Relaxed structures from a DFT study of C at the asymmetric 52.2° grain boundary (3 -4 0)/(2 -11 10) (Σ75) in CsCl-type RuAl

They can include metastable forms and reference structures, such as a clean host or a free molecule. Learned potentials proposed many of the starting structures, and made any amorphous part.

A form of the boundary (Al155C4Ru155), relaxed in r2SCAN:
314
Lattice="8.9491 0 -0.0032 -2.983 14.9152 0.0119 3.79 2.4707 31.6596" pbc="T T T"
Ru 4.47 7.457 0.007
Al -0.002 5.35 0.218
Al 2.981 5.352 0.23
Al 5.957 5.354 0.234
Ru 1.487 3.265 0.539
Ru 4.466 3.268 0.548
Ru 7.449 3.264 0.543
Al 0.002 1.184 0.879
Al 2.979 1.187 0.872
Al 5.944 1.185 0.884
Ru -1.484 14.015 1.211
Ru 1.479 14.017 1.214
Ru 4.474 14.022 1.221
Al 0.009 11.941 1.568
Al 2.987 11.949 1.573
Al 5.969 11.947 1.574
Ru 1.505 9.864 1.846
Ru -1.48 9.863 1.85
Ru 4.48 9.866 1.853
Al 0.026 7.763 2.069
Al 2.982 7.763 2.084
Al 5.969 7.761 2.077
Ru 1.489 5.647 2.294
Ru 4.467 5.657 2.314
Ru 7.471 5.657 2.292
Al -0.007 3.551 2.626
Al 2.968 3.564 2.64
Al 5.95 3.566 2.641
Ru 1.492 1.468 2.97
Ru 4.442 1.484 2.983
Ru 7.426 1.467 2.952
Al -0.008 14.31 3.341
Al 2.924 14.313 3.291
Al 5.994 14.308 3.304
Ru -1.476 12.24 3.683
Ru 1.494 12.247 3.686
Ru 4.478 12.259 3.7
Al 0.053 10.174 3.964
Al 2.997 10.18 3.969
Al 5.972 10.18 3.962
Ru 7.498 8.089 4.126
Ru 1.514 8.068 4.172
Ru 4.484 8.083 4.151
Al 0.041 5.939 4.336
Al 2.942 5.937 4.333
Al 5.996 5.954 4.304
Ru 1.462 3.832 4.731
Ru 4.439 3.867 4.739
Ru 7.451 3.866 4.709
Al 5.911 1.799 5.039
Al 8.901 1.751 4.972
Al 2.939 1.77 5.089
Ru 4.405 14.596 5.336
Ru -1.495 14.581 5.475
Ru 1.463 14.628 5.484
Al 5.991 12.521 5.833
Al 0.069 12.544 5.867
Al 2.963 12.53 5.851
Ru 7.527 10.5 6.048
Ru 1.568 10.479 6.141
Ru 4.501 10.483 6.131
Al 0.07 8.406 6.232
Al 3.021 8.373 6.243
Al 6.025 8.386 6.152
Ru 4.49 6.228 6.315
Ru 7.505 6.275 6.351
Ru 1.526 6.218 6.465
Al 5.966 4.228 6.732
Al 2.887 4.139 6.807
Al 8.93 4.207 6.793
Ru 1.301 2.063 7.137
Ru 7.382 2.203 7.141
Ru 4.392 2.193 7.303
Al 5.741 14.89 7.257
Al 2.953 14.797 7.423
Al 0.005 14.943 7.564
Al 6.07 10.584 8.061
Al 6.009 6.474 8.219
Al 0.112 10.667 8.152
Ru -1.342 12.824 8.201
Al 3.13 6.455 8.311
Al 0.047 6.606 8.312
Ru 4.594 8.536 8.332
Ru 7.512 8.578 8.292
Al 3.085 10.749 8.33
Ru 1.615 12.887 8.301
C 5.967 1.825 8.421
Ru 1.649 8.58 8.448
Ru 4.754 12.881 8.651
Ru 6.794 15.15 9.332
Ru 2.182 2.206 9.427
Al 8.588 2.875 9.516
C 6.365 12.036 9.51
Ru 4.184 15.624 9.49
Ru 6.039 3.453 9.561
Al 4.452 1.289 9.684
Ru 1.132 4.931 9.758
Al 3.618 4.235 9.968
Al 7.433 5.569 10.267
Ru 4.809 6.363 10.29
Ru 7.659 10.641 10.409
Ru 8.769 7.762 10.467
Al 6.268 8.434 10.502
Ru 3.711 9.118 10.534
Al 2.259 7.078 10.582
Al 1.281 9.822 10.682
Ru 2.806 11.879 10.714
Al 0.381 12.618 10.767
Al 5.149 11.142 10.936
Ru 6.84 13.28 10.998
Al 4.356 13.864 11.281
Ru 1.965 14.536 11.276
Ru 8.926 1.12 11.547
Al -0.498 15.382 11.471
Al 6.402 1.822 11.697
Ru 3.956 2.532 11.772
Al 1.485 3.256 11.83
Ru 7.957 3.843 11.898
Al 5.462 4.591 12.087
Ru 2.933 5.306 12.21
Al 9.381 5.948 12.255
Ru 6.874 6.725 12.394
Al 4.334 7.447 12.535
Ru 1.815 8.153 12.676
Al 8.282 8.882 12.658
Ru 5.807 9.508 12.71
Ru 0.834 10.946 12.841
Al 3.311 10.245 12.877
Al 7.326 11.572 12.998
Ru 4.872 12.291 13.128
Al 2.39 12.948 13.218
Ru -0.11 13.643 13.232
Al 6.378 14.377 13.454
Ru 3.907 15.06 13.527
Al 1.417 15.72 13.61
Ru 1.907 1.557 13.729
Al 8.368 2.248 13.896
Ru 5.897 2.924 13.951
Al 3.412 3.628 14.077
Ru 9.87 4.315 14.159
Al 7.394 4.989 14.23
Ru 4.902 5.718 14.364
Al 2.408 6.393 14.476
Ru 8.858 7.106 14.518
Al 6.357 7.821 14.645
Ru 3.857 8.52 14.751
Al 1.358 9.258 14.881
Ru 7.835 9.912 14.921
Al 5.351 10.591 15.025
Ru 2.864 11.312 15.132
Al 0.379 11.992 15.204
Ru 6.85 12.681 15.292
Al 4.367 13.394 15.426
Ru 1.876 14.067 15.49
Al -0.601 14.76 15.582
Ru 5.871 15.477 15.742
Al 6.364 1.247 15.83
Ru 3.885 1.909 15.927
Al 10.358 2.626 16.087
Ru 7.88 3.319 16.178
Al 5.389 3.992 16.242
Ru 2.906 4.705 16.376
Al 9.378 5.394 16.465
Ru 6.892 6.074 16.536
Al 4.405 6.794 16.643
Ru 1.922 7.474 16.747
Al 8.398 8.128 16.788
Ru 5.9 8.866 16.917
Al 3.399 9.565 17.023
Ru 0.898 10.28 17.151
Al 7.348 10.993 17.193
Ru 4.854 11.668 17.304
Al 2.363 12.397 17.438
Ru -0.114 13.071 17.509
Al 6.344 13.758 17.591
Ru 3.859 14.462 17.717
Al 1.389 15.138 17.772
Ru 7.85 15.829 17.94
Al 8.339 1.666 18.059
Ru 5.849 2.326 18.142
Al 3.379 3.009 18.214
Ru 9.866 3.743 18.437
Al 7.366 4.438 18.451
Ru 4.884 5.095 18.541
Al 2.43 5.814 18.67
Ru 8.922 6.44 18.827
Al 6.445 7.14 18.791
Ru 3.949 7.878 18.958
Al 1.474 8.504 19.01
Ru 7.941 9.233 18.992
Al 5.423 9.939 19.134
Ru 2.882 10.661 19.275
Al 0.375 11.438 19.414
Ru 6.823 12.08 19.459
Al 4.295 12.795 19.581
Ru 1.799 13.543 19.77
Al 8.271 14.13 19.839
Ru 5.8 14.854 19.897
Al 3.354 15.564 19.971
Ru 0.83 16.266 20.121
Al 10.254 2.004 20.197
Ru 7.792 2.85 20.393
Al 5.4 3.521 20.387
Ru 2.916 4.106 20.67
Al 4.607 6.244 20.732
Al 9.375 4.768 20.902
Ru 6.95 5.507 20.955
Al 8.475 7.564 20.986
Ru 6.045 8.268 21.134
Al 7.498 10.307 21.086
Al 3.488 8.952 21.167
Ru 0.987 9.624 21.202
Ru 2.097 6.745 21.26
Ru 4.947 11.023 21.379
Al 2.323 11.816 21.401
Al 6.139 13.15 21.701
Ru 8.624 12.455 21.911
Al 5.304 16.097 21.984
Ru 3.717 13.933 22.108
Ru 5.573 1.761 22.178
C 3.391 5.35 22.158
Al 1.168 14.511 22.152
Ru 7.574 15.18 22.241
Ru 2.962 2.236 22.337
Ru 5.002 4.505 23.017
Ru 8.107 8.805 23.22
C 3.79 15.561 23.247
Al 6.671 6.637 23.338
Ru 5.162 8.85 23.337
Ru 8.141 4.499 23.367
Ru 2.244 8.808 23.377
Al 9.71 10.78 23.356
Al 3.747 10.912 23.45
Al 6.626 10.931 23.357
Ru 11.098 4.562 23.468
Al 9.644 6.719 23.516
Al 3.686 6.802 23.608
Al 9.751 2.443 24.104
Al 6.803 2.589 24.246
Al 4.015 2.496 24.411
Ru 5.364 15.193 24.366
Ru 2.374 15.183 24.527
Ru 8.456 15.323 24.531
Al 0.826 13.178 24.875
Al 3.79 13.158 24.936
Al 6.87 13.247 24.861
Ru 8.23 11.168 25.204
Ru 2.251 11.111 25.318
Al 6.735 9.013 25.425
Al 9.686 8.98 25.436
Ru 5.266 11.158 25.353
Ru 5.255 6.903 25.538
Ru 8.188 6.907 25.527
Al 3.731 9 25.516
Ru 2.229 6.886 25.621
Al 9.688 4.842 25.801
Al 3.765 4.865 25.836
Al 6.793 4.856 25.817
Ru 8.293 2.758 26.185
Ru 11.251 2.805 26.194
Ru 5.351 2.79 26.332
Al 3.845 15.587 26.629
Al 6.818 15.616 26.58
Al 0.855 15.635 26.696
Ru 5.317 13.519 26.93
Ru 8.294 13.554 26.938
Ru 2.305 13.52 26.96
Al 6.814 11.449 27.336
Al 9.716 11.447 27.332
Al 3.761 11.432 27.364
Ru 2.258 9.297 27.542
Ru 5.272 9.303 27.517
Ru 8.242 9.318 27.496
Al 3.784 7.206 27.706
Al 6.759 7.206 27.7
Al 9.703 7.212 27.705
Ru 5.278 5.127 27.969
Ru 8.262 5.139 27.982
Ru 11.232 5.146 27.985
Al 9.764 3.076 28.327
Al 3.762 3.078 28.364
Al 6.832 3.073 28.377
Ru 2.33 15.919 28.717
Ru 5.314 15.902 28.686
Ru 8.264 15.917 28.699
Al 3.806 13.82 29.028
Al 6.788 13.822 29.028
Al 9.763 13.835 29.042
Ru 2.285 11.729 29.376
Ru 5.289 11.729 29.354
Ru 8.268 11.739 29.375
Al 3.787 9.625 29.591
Al 6.774 9.623 29.585
Al 9.73 9.623 29.599
Ru 5.276 7.52 29.816
Ru 8.252 7.521 29.822
Ru 11.236 7.523 29.818
Al 3.787 5.439 30.094
Al 6.769 5.436 30.095
Al 9.747 5.445 30.101
Ru 5.282 3.364 30.448
Ru 8.277 3.369 30.455
Ru 11.24 3.371 30.457
Al 3.812 16.201 30.785
Al 6.777 16.199 30.796
Al 9.754 16.202 30.79
Ru 2.308 14.122 31.126
Ru 5.29 14.118 31.121
Ru 8.269 14.121 31.129
Al 3.799 12.032 31.434
Al 6.775 12.034 31.439
Al 9.758 12.036 31.45
Ru 2.299 9.928 31.66
Ru 5.287 9.929 31.661

A form of the boundary (Al155C4Ru155), relaxed in r2SCAN:
314
Lattice="8.9491 0 0 -2.983 14.9152 -0.0054 3.8653 2.3009 31.5956" pbc="T T T"
Ru -1.492 7.458 -0.005
Ru 4.47 7.457 0.003
Al -0.003 5.347 0.205
Al 2.982 5.349 0.217
Al 5.96 5.352 0.226
Ru 1.488 3.262 0.533
Ru 4.47 3.265 0.539
Ru 7.445 3.258 0.528
Al 0 1.185 0.889
Al 2.982 1.188 0.886
Al 5.945 1.185 0.894
Ru -1.489 14.016 1.198
Ru 1.481 14.018 1.202
Ru 4.471 14.021 1.206
Al 0.014 11.948 1.58
Al 5.968 11.948 1.573
Al 2.981 11.95 1.571
Ru -1.479 9.866 1.846
Ru 1.503 9.868 1.842
Ru 4.479 9.865 1.85
Al 0.03 7.762 2.052
Al 2.98 7.761 2.07
Al 5.971 7.76 2.064
Ru 1.487 5.637 2.276
Ru 7.478 5.649 2.279
Ru 4.466 5.651 2.296
Al -0.021 3.543 2.611
Al 2.978 3.559 2.632
Al 5.957 3.563 2.636
Ru 1.488 1.475 2.984
Ru 4.447 1.489 3.008
Ru 7.423 1.471 2.973
Al -0.015 14.311 3.312
Al 2.929 14.319 3.283
Al 5.98 14.315 3.295
Ru -1.487 12.248 3.688
Ru 1.502 12.255 3.706
Ru 4.473 12.254 3.689
Al 0.047 10.188 3.957
Al 3.002 10.182 3.973
Al 5.971 10.179 3.959
Ru 4.484 8.073 4.135
Ru 7.508 8.089 4.104
Ru 1.514 8.077 4.151
Al 0.051 5.946 4.318
Al 2.931 5.94 4.31
Al 6.005 5.954 4.26
Ru 1.445 3.822 4.7
Ru 4.461 3.886 4.736
Ru 7.452 3.858 4.726
Al 8.887 1.75 5.029
Al 2.941 1.791 5.123
Al 5.921 1.803 5.109
Ru 4.401 14.581 5.334
Ru -1.498 14.593 5.444
Ru 1.428 14.621 5.455
Al 5.984 12.523 5.842
Al 2.985 12.536 5.904
Al 0.025 12.555 5.89
Al 6.045 8.379 6.106
Ru 1.547 10.485 6.127
Ru 4.512 10.467 6.135
Ru 7.522 10.495 6.054
Al 0.061 8.394 6.206
Al 3.025 8.38 6.215
Ru 4.525 6.202 6.271
Ru 7.484 6.233 6.308
Ru 1.524 6.231 6.434
Al 2.845 4.142 6.724
Al 6.003 4.13 6.823
Al 8.938 4.182 6.798
Ru 1.321 2.066 7.191
Ru 7.418 2.132 7.242
Al 5.768 14.872 7.238
Ru 4.366 2.214 7.327
Al 2.904 14.945 7.342
Al -0.036 14.947 7.566
Al 6.093 10.764 8.141
Al 6.05 6.485 8.202
Al -0.031 6.573 8.249
Al 3.19 6.553 8.221
Al 0.105 10.695 8.17
Ru 4.434 12.866 8.195
Ru 4.684 8.572 8.289
Ru 7.486 8.616 8.254
Al 3.04 10.653 8.283
Ru -1.387 12.826 8.284
Ru 1.59 12.925 8.299
Ru 1.604 8.533 8.408
Al 4.059 4.082 9.1
Ru 6.801 14.994 9.341
Ru 1.631 4.911 9.38
Ru 4.202 15.485 9.423
Al 4.69 1.351 9.548
Al 8.727 2.829 9.453
Ru 6.282 3.358 9.497
C 3.088 13.628 9.517
Ru 2.24 2.096 9.555
Ru 4.802 6.208 10.233
Al 7.422 5.506 10.262
Ru 8.82 7.644 10.414
Ru 7.783 10.423 10.419
Al 2.31 7.062 10.525
Al 6.311 8.267 10.491
Ru 3.802 9.053 10.494
Ru 2.962 11.848 10.634
C 2.702 3.686 10.681
Al 1.373 9.743 10.652
Al 0.417 12.431 10.744
Al 5.36 11.095 10.841
Ru 6.959 13.145 10.937
Ru 2.051 14.453 11.095
Al 4.543 13.804 11.269
Al -0.434 15.26 11.438
Ru 8.967 1.042 11.51
Al 6.48 1.74 11.624
Ru 4.027 2.492 11.671
Ru 7.955 3.779 11.9
Al 1.345 3.046 12.042
Al 5.501 4.515 12.04
Ru 2.893 5.102 12.046
Al 9.379 5.902 12.271
Ru 6.892 6.619 12.379
Al 4.374 7.35 12.473
Ru 1.873 8.035 12.631
Al 8.341 8.767 12.619
Ru 5.856 9.407 12.683
Al 3.39 10.154 12.818
Ru 0.923 10.834 12.803
Al 7.404 11.459 12.945
Ru 4.945 12.183 13.075
Al 2.454 12.869 13.131
Ru -0.033 13.548 13.17
Al 6.446 14.265 13.394
Ru 3.952 14.96 13.468
Al 1.476 15.624 13.575
Ru 1.978 1.413 13.73
Al 8.397 2.139 13.881
Ru 5.907 2.82 13.901
Al 3.428 3.526 14.056
Ru 9.879 4.247 14.163
Al 7.395 4.903 14.229
Ru 4.886 5.609 14.296
Al 2.429 6.298 14.439
Ru 8.881 7.012 14.514
Al 6.383 7.708 14.624
Ru 3.897 8.415 14.704
Al 1.413 9.152 14.824
Ru 7.883 9.803 14.883
Al 5.402 10.491 14.998
Ru 2.932 11.215 15.071
Al 0.45 11.885 15.127
Ru 6.915 12.571 15.245
Al 4.432 13.286 15.381
Ru 1.944 13.962 15.436
Al -0.535 14.634 15.553
Ru 5.921 15.367 15.7
Al 3.424 16.06 15.793
Ru 3.91 1.85 15.89
Al 10.367 2.583 16.037
Ru 7.887 3.254 16.154
Al 5.4 3.93 16.209
Ru 2.916 4.645 16.345
Al 9.381 5.332 16.464
Ru 6.899 6.001 16.52
Al 4.429 6.726 16.592
Ru 1.949 7.413 16.708
Al 8.418 8.064 16.767
Ru 5.934 8.801 16.886
Al 3.448 9.508 16.966
Ru 0.95 10.204 17.076
Al 7.403 10.918 17.152
Ru 4.945 11.607 17.294
Al 2.437 12.313 17.361
Ru -0.048 12.969 17.428
Al 6.404 13.69 17.534
Ru 3.925 14.396 17.689
Al 1.434 15.078 17.709
Ru 7.854 15.803 17.86
Al 8.356 1.592 18.015
Ru 5.879 2.256 18.122
Al 3.385 2.951 18.196
Ru 9.864 3.669 18.42
Al 7.378 4.347 18.459
Ru 4.886 5.033 18.515
Al 2.427 5.757 18.645
Ru 8.909 6.382 18.787
Al 6.441 7.062 18.772
Ru 3.976 7.809 18.908
Al 1.491 8.449 18.971
Ru 7.958 9.181 18.96
Al 5.458 9.866 19.117
Ru 2.939 10.597 19.211
Al 0.452 11.314 19.319
Ru 6.938 12.114 19.545
Al 8.487 14.17 19.549
Al 4.331 12.701 19.551
Ru 1.876 13.437 19.69
Ru 5.804 14.724 19.919
Al 3.352 15.476 19.966
Ru 0.865 16.174 20.08
Al 10.266 1.956 20.152
Al 5.289 3.412 20.321
Ru 7.78 2.763 20.495
Ru 2.872 4.071 20.653
Al 4.472 6.121 20.75
Al 9.414 4.785 20.846
Al 8.459 7.473 20.938
C 7.129 13.53 20.909
Ru 6.869 5.368 20.956
Ru 6.029 8.163 21.096
Al 3.52 8.949 21.1
Al 7.521 10.154 21.066
Ru 2.049 6.793 21.171
Ru 1.012 9.572 21.176
Al 2.409 11.71 21.328
Ru 5.03 11.008 21.357
Ru 7.591 15.12 22.036
Al 5.141 15.865 22.043
C 6.743 3.588 22.073
Ru 3.549 13.858 22.094
Al 1.104 14.388 22.137
Ru 5.629 1.731 22.168
Ru 3.03 2.222 22.25
Ru 8.2 12.305 22.21
Al 5.772 13.134 22.49
Ru 8.227 8.683 23.182
Ru 8.241 4.291 23.291
Ru 11.219 4.39 23.306
Al 6.792 6.563 23.307
Ru 2.345 8.6 23.336
Ru 5.147 8.644 23.301
Al 9.862 10.643 23.341
Ru 5.397 4.35 23.395
Al 3.739 6.452 23.449
Al 9.726 6.521 23.42
Al 3.781 10.731 23.388
Al 6.641 10.663 23.369
Al 9.867 2.269 24.025
Al 6.927 2.271 24.248
Ru 5.465 15.002 24.263
Ru 2.413 15.084 24.348
Al 4.063 2.344 24.352
Ru 8.511 15.15 24.399
Al 0.893 13.034 24.792
Al 3.829 13.087 24.768
Al 6.987 13.074 24.866
Ru 8.307 10.985 25.156
Ru 2.347 10.983 25.282
Ru 5.307 11.014 25.319
Al 6.807 8.836 25.376
Al 9.77 8.823 25.384
Ru 2.309 6.721 25.536
Ru 5.319 6.749 25.455
Ru 8.284 6.731 25.463
Al 3.787 8.837 25.484
Al 3.847 4.693 25.748
Al 6.846 4.68 25.686
Al 9.807 4.661 25.7
Ru 8.403 2.595 26.135
Ru 11.329 2.623 26.146
Ru 5.43 2.635 26.256
Al 3.91 15.413 26.481
Al 6.89 15.425 26.467
Al 0.944 15.466 26.562
Ru 5.371 13.33 26.855
Ru 2.379 13.358 26.864
Ru 8.386 13.394 26.89
Al 3.827 11.262 27.33
Al 6.9 11.276 27.28
Al 9.781 11.27 27.273
Ru 8.318 9.139 27.44
Ru 2.323 9.127 27.487
Ru 5.347 9.143 27.456
Al 3.861 7.037 27.631
Al 6.83 7.034 27.617
Al 9.784 7.028 27.633
Ru 5.358 4.962 27.901
Ru 8.33 4.961 27.884
Ru 11.318 4.968 27.902
Al 3.851 2.902 28.296
Al 6.902 2.897 28.308
Al 9.846 2.905 28.279
Ru 2.408 15.745 28.617
Ru 5.385 15.727 28.582
Ru 8.344 15.741 28.607
Al 3.874 13.653 28.954
Al 6.853 13.657 28.958
Al 9.853 13.673 28.979
Ru 2.353 11.567 29.311
Ru 5.365 11.565 29.294
Ru 8.345 11.579 29.314
Al 3.86 9.456 29.526
Al 6.852 9.455 29.521
Al 9.802 9.454 29.538
Ru 8.329 7.348 29.748
Ru 11.311 7.35 29.744
Ru 5.352 7.351 29.74
Al 3.864 5.268 30.018
Al 6.85 5.266 30.019
Al 9.818 5.269 30.01
Ru 5.36 3.195 30.384
Ru 8.35 3.198 30.389
Ru 11.32 3.2 30.392
Al 3.886 16.031 30.696
Al 6.849 16.028 30.704
Al 9.832 16.031 30.701
Ru 2.387 13.958 31.062
Ru 5.361 13.951 31.051
Ru 8.343 13.954 31.057
Al 3.872 11.864 31.364
Al 6.849 11.867 31.373
Al 9.834 11.869 31.385
Ru 5.361 9.759 31.587

The guest in the perfect crystal (Al72CRu72), relaxed in r2SCAN:
145
Lattice="13.3405 0 0 -6.6703 11.9321 0 -2.6681 5.9661 12.0065" pbc="T T T"
Ru 0.055 0.057 0.034
Ru 0.054 2.916 0.032
Ru 0.002 5.932 0.006
Ru 6.68 5.971 0.006
Ru 0.012 8.939 0.008
Ru 6.671 8.977 0.006
Al 4.697 1.491 0.64
C 1.336 1.489 0.67
Al 11.313 1.486 0.699
Al -2.011 4.477 0.672
Al 4.679 4.479 0.666
Al -2 7.455 0.67
Al 4.67 7.455 0.67
Al -1.99 10.433 0.667
Al 4.661 10.431 0.673
Ru 2.615 2.922 1.307
Ru 9.328 2.982 1.343
Ru 2.669 5.933 1.333
Ru 9.328 5.97 1.332
Ru 2.66 8.939 1.333
Ru -4.003 8.978 1.334
Ru 2.658 11.924 1.343
Ru -4.055 11.993 1.307
Al 7.323 1.49 2.004
Al 0.649 4.482 2.035
Al 7.327 4.471 2.007
Al 0.666 7.44 2.001
Al 7.337 7.47 2.001
Al 0.655 10.44 2.006
Al 7.321 10.427 2.036
Al 0.468 1.488 2.392
Ru -1.398 3.018 2.697
Ru 5.306 2.981 2.655
Ru -1.347 5.964 2.672
Ru 5.336 5.968 2.67
Ru -1.334 8.943 2.667
Ru 5.325 8.944 2.677
Ru -1.365 11.935 2.654
Ru 5.274 11.887 2.701
Al 3.336 4.478 3.341
Al 9.965 4.495 3.344
Al 3.327 7.448 3.331
Al -3.345 7.461 3.326
Al -3.334 10.434 3.337
Al 3.298 10.414 3.349
Al 3.306 13.417 3.347
Al -3.346 13.426 3.369
Ru 7.987 2.98 4.006
Ru 1.333 5.964 4.013
Ru 7.989 5.972 4.005
Ru 1.322 8.938 4.003
Ru 8.001 8.946 4.015
Ru 1.318 11.929 4.006
Ru 1.344 3.02 4.066
Ru -5.326 11.89 4.067
Al -0.681 4.48 4.683
Al 5.996 4.468 4.666
Al -0.674 7.45 4.668
Al 5.999 7.459 4.676
Al -0.677 10.445 4.656
Al 5.993 10.425 4.694
Al -0.68 13.425 4.662
Al 5.97 13.417 4.735
Ru 4 2.986 5.346
Ru 10.654 2.982 5.336
Ru -2.679 5.969 5.332
Ru 4.007 5.968 5.339
Ru -2.669 8.944 5.328
Ru 3.997 8.939 5.343
Ru -2.675 11.932 5.336
Ru 3.988 11.92 5.346
Al 2.014 4.492 6.037
Al 8.663 4.473 6.002
Al 2.002 7.454 6.008
Al 8.671 7.455 6.008
Al -4.66 10.419 6.038
Al 1.996 10.436 6.002
Al -4.667 13.42 6.029
Al 1.995 13.422 6.003
Ru -0.003 5.961 6.664
Ru 6.672 5.963 6.673
Ru 6.671 8.94 6.684
Ru -0.002 8.955 6.653
Ru 0 11.936 6.662
Ru 6.674 11.92 6.692
Ru -6.666 14.915 6.681
Ru 0 14.913 6.673
Al -2.012 4.452 7.309
Al 4.679 4.471 7.343
Al -2.002 7.456 7.316
Al 4.676 7.454 7.343
Al 4.675 10.44 7.343
Al -2.008 10.457 7.308
Al -1.999 13.421 7.338
Al 4.67 13.422 7.338
Ru 2.688 5.962 8.01
Ru 9.342 5.957 8
Ru -3.994 8.944 8.009
Ru 2.683 8.956 7.999
Ru -4 11.932 8.018
Ru 2.675 11.937 8.003
Ru -3.99 14.907 8.014
Ru 2.664 14.908 8.007
Al 0.702 7.459 8.61
Al 0.683 4.463 8.662
Al 7.345 4.475 8.68
Al 7.352 7.451 8.684
Al 7.349 10.431 8.69
Al 0.679 10.451 8.652
Al -5.995 13.426 8.678
Al 0.672 13.417 8.67
Ru -1.343 5.924 9.279
Ru 5.355 5.964 9.34
Ru 5.354 8.947 9.34
Ru -1.343 8.986 9.279
Ru -1.329 11.93 9.331
Ru 5.35 11.938 9.343
Ru -1.317 14.904 9.341
Ru 5.339 14.912 9.333
Al -3.323 7.45 9.977
Al 3.365 7.459 9.999
Al -3.335 10.442 10.009
Al 3.374 10.462 9.997
Al -3.324 13.415 10.02
Al 3.345 13.428 10.015
Al -3.294 16.381 10.002
Al 3.335 16.399 10.005
Ru 1.399 5.925 10.649
Ru 1.397 8.989 10.645
Ru 8.035 5.963 10.691
Ru 8.036 8.941 10.692
Ru -5.335 11.933 10.679
Ru 1.347 11.932 10.669
Ru -5.322 14.912 10.673
Ru 1.336 14.909 10.676
Al -0.467 7.455 10.954
Al 6.019 7.454 11.341
Al -0.65 10.449 11.31
Al 6.016 10.436 11.34
Al -0.665 13.406 11.344
Al 6.005 13.436 11.345
Al -7.318 16.394 11.31
Al -0.655 16.405 11.339
Ru 4.013 8.952 12.003
Ru -2.656 17.894 12.003

The guest in the perfect crystal (Al72CRu72), relaxed in r2SCAN:
145
Lattice="13.3405 0 0 -6.6703 11.9321 0 -2.6681 5.9661 12.0065" pbc="T T T"
Ru 0.022 2.979 -0.001
Ru 0.005 8.949 0.004
Al 4.759 4.544 0.646
Al 4.764 1.427 0.652
Al 11.344 1.497 0.673
Al -1.994 4.466 0.677
Al -2.009 7.472 0.668
Al 4.678 7.456 0.662
Al -1.992 10.447 0.666
Al 4.661 10.425 0.663
Ru 2.802 2.983 1.081
Ru 9.345 2.984 1.341
Ru 2.678 5.954 1.321
Ru 9.343 5.97 1.337
Ru 2.671 8.932 1.333
Ru -4 8.968 1.336
Ru -3.993 11.949 1.324
Ru 2.673 11.927 1.333
Al 0.61 1.427 1.98
Al 7.344 1.493 1.997
Al 0.609 4.539 1.976
Al 7.345 4.477 2
Al 0.668 7.448 2.005
Al 7.352 7.475 2.006
Al 0.682 10.427 2.006
Al 7.339 10.449 2.004
Ru 5.333 2.987 2.647
Ru -1.331 2.981 2.694
C 2.001 2.984 2.67
Ru -1.358 5.985 2.667
Ru 5.359 5.988 2.673
Ru -1.334 8.95 2.67
Ru 5.336 8.95 2.67
Ru -1.31 11.915 2.673
Ru 5.313 11.912 2.668
Al 9.998 4.475 3.343
Al -3.35 7.473 3.335
Al 3.333 7.451 3.336
Al 3.32 10.425 3.334
Al -3.336 10.452 3.336
Al 3.327 13.423 3.341
Al 3.392 4.541 3.361
Al -3.278 13.361 3.364
Ru 7.997 2.984 3.999
Ru 1.325 5.951 4.016
Ru 7.999 5.973 4.007
Ru 1.331 8.932 4.004
Ru 8.001 8.968 4.008
Ru -5.346 11.946 4.019
Ru 1.329 11.93 4.003
Ru 1.2 2.985 4.26
Al -0.762 4.541 4.689
Al 5.998 4.471 4.667
Al -0.677 7.453 4.674
Al 6.011 7.475 4.677
Al -0.66 10.428 4.672
Al 5.994 10.444 4.679
Al -0.675 13.434 4.664
Al 5.913 13.356 4.694
Ru 3.98 2.989 5.341
Ru -2.706 5.988 5.346
Ru 4.018 5.986 5.349
Ru 3.997 8.949 5.342
Ru -2.674 8.951 5.337
Ru -2.654 11.916 5.348
Ru 3.968 11.911 5.348
Ru 10.653 2.98 5.351
Al 8.657 4.471 6.007
Al 1.997 7.451 6.008
Al 8.654 7.474 6.009
Al -4.67 10.447 6.015
Al 1.982 10.429 6.003
Al 1.986 13.428 6.005
Al 2.036 4.544 6.083
Al -4.635 13.357 6.084
Ru -0.015 5.96 6.682
Ru 6.668 5.968 6.672
Ru 0.001 8.94 6.665
Ru 6.669 8.96 6.679
Ru -0.007 11.936 6.66
Ru 6.66 11.933 6.693
Ru -6.69 14.915 6.71
Ru -0.012 14.918 6.668
Al -2.029 4.476 7.331
Al 4.665 4.477 7.343
Al -2.008 7.461 7.338
Al 4.679 7.467 7.345
Al -1.996 10.43 7.337
Al 4.667 10.442 7.346
Al -2.012 13.435 7.33
Al 4.65 13.414 7.344
Ru 2.683 5.99 8.027
Ru 9.327 5.969 8.006
Ru 2.672 8.949 7.999
Ru -4.003 8.951 8.01
Ru -3.992 11.914 8.035
Ru 2.663 11.927 7.999
Ru -4.012 14.919 8.021
Ru 2.657 14.913 8.011
Al 0.677 4.489 8.686
Al 7.334 4.473 8.672
Al 0.657 7.446 8.661
Al 7.34 7.461 8.675
Al 7.341 10.442 8.685
Al 0.657 10.452 8.653
Al -5.993 13.414 8.695
Al 0.663 13.424 8.662
Ru -1.35 5.944 9.32
Ru 5.347 5.965 9.341
Ru -1.324 8.947 9.326
Ru 5.347 8.954 9.336
Ru 5.34 11.939 9.348
Ru -1.344 11.952 9.312
Ru -1.333 14.915 9.336
Ru 5.332 14.917 9.347
Al -3.332 7.457 10.004
Al 3.362 7.458 10.016
Al -3.325 10.431 10.017
Al 3.354 10.452 10.003
Al -3.341 13.437 10.01
Al 3.337 13.424 10.001
Al -3.329 16.405 10.009
Al 3.325 16.399 10.002
Ru 1.353 8.951 10.637
Ru 1.348 5.974 10.665
Ru 8.007 5.966 10.675
Ru 8.016 8.948 10.679
Ru -5.33 11.93 10.687
Ru 1.344 11.933 10.654
Ru -5.338 14.926 10.682
Ru 1.335 14.906 10.668
Al -0.703 7.39 11.264
Al 6.018 7.463 11.34
Al 6.018 10.438 11.342
Al -0.701 10.509 11.262
Al -0.666 13.419 11.332
Al 6.022 13.437 11.344
Al -7.334 16.415 11.339
Al -0.65 16.392 11.338
Ru 4.022 8.954 11.995
Ru -2.682 11.95 11.999
Ru 4.036 11.955 11.999
Ru 4.007 14.917 12.004
Ru -2.631 17.878 12.001
Ru 3.986 17.88 11.998
